Crystal record: CdOsCl6 (R-3)

CdOsCl6 was derived from CdOsF6 (R-3; itself a constructed crystal) by replacing F by Cl.

We optimised the atoms and lattice with plane-wave r2SCAN in VASP, keeping the symmetry. For comparison we relaxed it with PBEsol (Quantum ESPRESSO) and the machine-learned potential SevenNet-0.

Computing times, on virtual CPUs of a shared Intel Xeon server
Method | k-points | One run
r2SCAN (VASP) | 7×7×7 | not given
r2SCAN (GPAW) | 7×7×7 | 12 min on 8 CPUs
PBEsol (Quantum ESPRESSO) | 7×7×7 | not given
SevenNet-0 | n/a | under 1 s on 1 CPU
One run is the wall time to compute the 8-atom cell from scratch, at fixed geometry with those k-points, plus any analysis of its bands, orbitals and charges, which differs between methods.

r2SCAN tends to overstate a metal's moments. r2SCAN often misses the gap of magnetic compounds like this one. The density of states is a broadened average over interpolated bands, and can be 20% or more from the value at the Fermi level itself. The spins were started parallel, and another order may lie lower.

The crystal is trigonal (R-3). Its primitive cell in fractional coordinates:
a, b, c = 6.666, 6.666, 6.666 Å; α, β, γ = 55.12°, 55.12°, 55.12°
Cl 0.7228 0.1009 0.4398
Cl 0.2772 0.8991 0.5602
Cl 0.1009 0.4398 0.7228
Cl 0.8991 0.5602 0.2772
Cl 0.4398 0.7228 0.1009
Cl 0.5602 0.2772 0.8991
Cd 0 0 0
Os 0.5 0.5 0.5

Property | Method and value
Formation energy (eV/atom) | r2SCAN gives −0.811, PBEsol gives −0.666, SevenNet-0 gives −0.692
Spin moment per atom (μB) | r2SCAN gives 0.25, PBEsol gives 0.25
Volume per atom (Å³) | r2SCAN gives 23.20, PBEsol gives 22.40, SevenNet-0 gives 24.33
Bulk modulus (GPa) | SevenNet-0 gives 23
Density of states at E_F (states/eV per atom) | r2SCAN gives 0.46, PBEsol gives 0.53

It has no band gap in r2SCAN, and the states at the Fermi level are mainly Os d. The hybrid HSE06 in the program VASP has no result, as it failed a test of convergence.

At 0 K, SevenNet-0 finds no imaginary vibration in a supercell of 64 atoms.